Relaxed structures: Fm-3m Ag(111) on Cmc21 Si2N2O(100)

4 cells of Ag(111) on 1 of Si2N2O(100), with [1-21] along [001]; the film is strained by −3.0% and −4.9% in the plane and +3.3% along its normal. The learned potential PET-MAD placed the film on the substrate, for up to three pairs of terminations. DFT then relaxed up to 6 Å on each side of the interface, with the rest of the substrate held and the rest of the film rigid, and the same atoms of each slab alone.

The interface (Ag20N20O10Si20), relaxed in r2SCAN+rVV10:
70
Lattice="4.8488 0 0 0 5.4893 0 0 0 48" pbc="T T F"
O 0.34 1.614 7.316
Si 0.057 1.877 8.784
Si 2.4 3.494 9.343
N 3.216 2.065 9.357
N 0.759 3.452 9.381
N 3.203 4.841 9.875
N 0.746 0.736 9.973
Si 2.412 0.851 10.275
Si 0.031 4.72 10.283
O 2.706 1.145 11.848
O 0.224 4.321 11.848
Si 2.423 0.83 13.417
Si 4.848 4.659 13.417
N 0.749 0.682 13.78
N 3.174 4.807 13.78
N 3.174 2.062 14.356
N 0.749 3.427 14.356
Si 4.848 1.915 14.719
Si 2.423 3.575 14.719
O 0.255 1.574 16.287
O 2.679 3.915 16.287
Si 4.848 1.915 17.854
Si 2.423 3.575 17.854
N 3.174 2.062 18.217
N 0.749 3.427 18.217
N 0.749 0.682 18.794
N 3.174 4.807 18.794
Si 2.423 0.83 19.156
Si 4.848 4.659 19.156
O 2.679 1.171 20.724
O 0.255 4.319 20.724
Si 2.423 0.83 22.292
Si 4.848 4.659 22.292
N 0.749 0.682 22.654
N 3.174 4.807 22.654
N 3.174 2.062 23.231
N 0.749 3.427 23.231
Si 4.848 1.915 23.593
Si 2.423 3.575 23.593
O 0.297 1.569 25.155
O 2.641 3.94 25.159
Si 4.838 1.868 26.723
Si 2.406 3.538 26.716
N 3.15 2.007 26.986
N 0.74 3.376 27.142
N 0.728 0.628 27.684
N 3.156 4.758 27.668
Si 2.423 0.806 27.993
Si 4.827 4.6 28.126
O 2.753 1.229 29.507
Ag 4.549 4.042 30.598
Ag 4.557 1.289 31.024
Ag 2.077 2.7 31.066
Ag 2.071 5.35 31.146
Ag 3.735 2.682 33.362
Ag 1.296 4.033 33.431
Ag 3.738 5.412 33.408
Ag 1.298 1.302 33.453
Ag 2.915 1.299 35.844
Ag 0.49 2.672 35.844
Ag 2.915 4.044 35.844
Ag 0.49 5.416 35.844
Ag 4.518 1.296 38.266
Ag 2.094 2.668 38.266
Ag 4.518 4.041 38.266
Ag 2.094 5.413 38.266
Ag 1.274 1.296 40.719
Ag 3.699 2.669 40.719
Ag 1.274 4.041 40.719
Ag 3.699 5.413 40.719

The strained slab of Fm-3m Ag(111) alone (Ag20), relaxed in r2SCAN+rVV10:
20
Lattice="4.8488 0 0 0 5.4893 0 0 0 23.04" pbc="T T F"
Ag 4.545 1.304 6.682
Ag 2.121 2.677 6.682
Ag 4.545 4.049 6.681
Ag 2.121 5.422 6.68
Ag 1.297 1.304 9.107
Ag 3.721 2.676 9.107
Ag 1.297 4.049 9.107
Ag 3.721 5.421 9.107
Ag 2.895 1.306 11.521
Ag 0.471 2.678 11.521
Ag 2.895 4.051 11.521
Ag 0.471 5.423 11.521
Ag 4.499 1.303 13.942
Ag 2.074 2.675 13.942
Ag 4.499 4.048 13.942
Ag 2.074 5.42 13.942
Ag 1.255 1.303 16.395
Ag 3.679 2.676 16.395
Ag 1.255 4.048 16.395
Ag 3.679 5.42 16.395
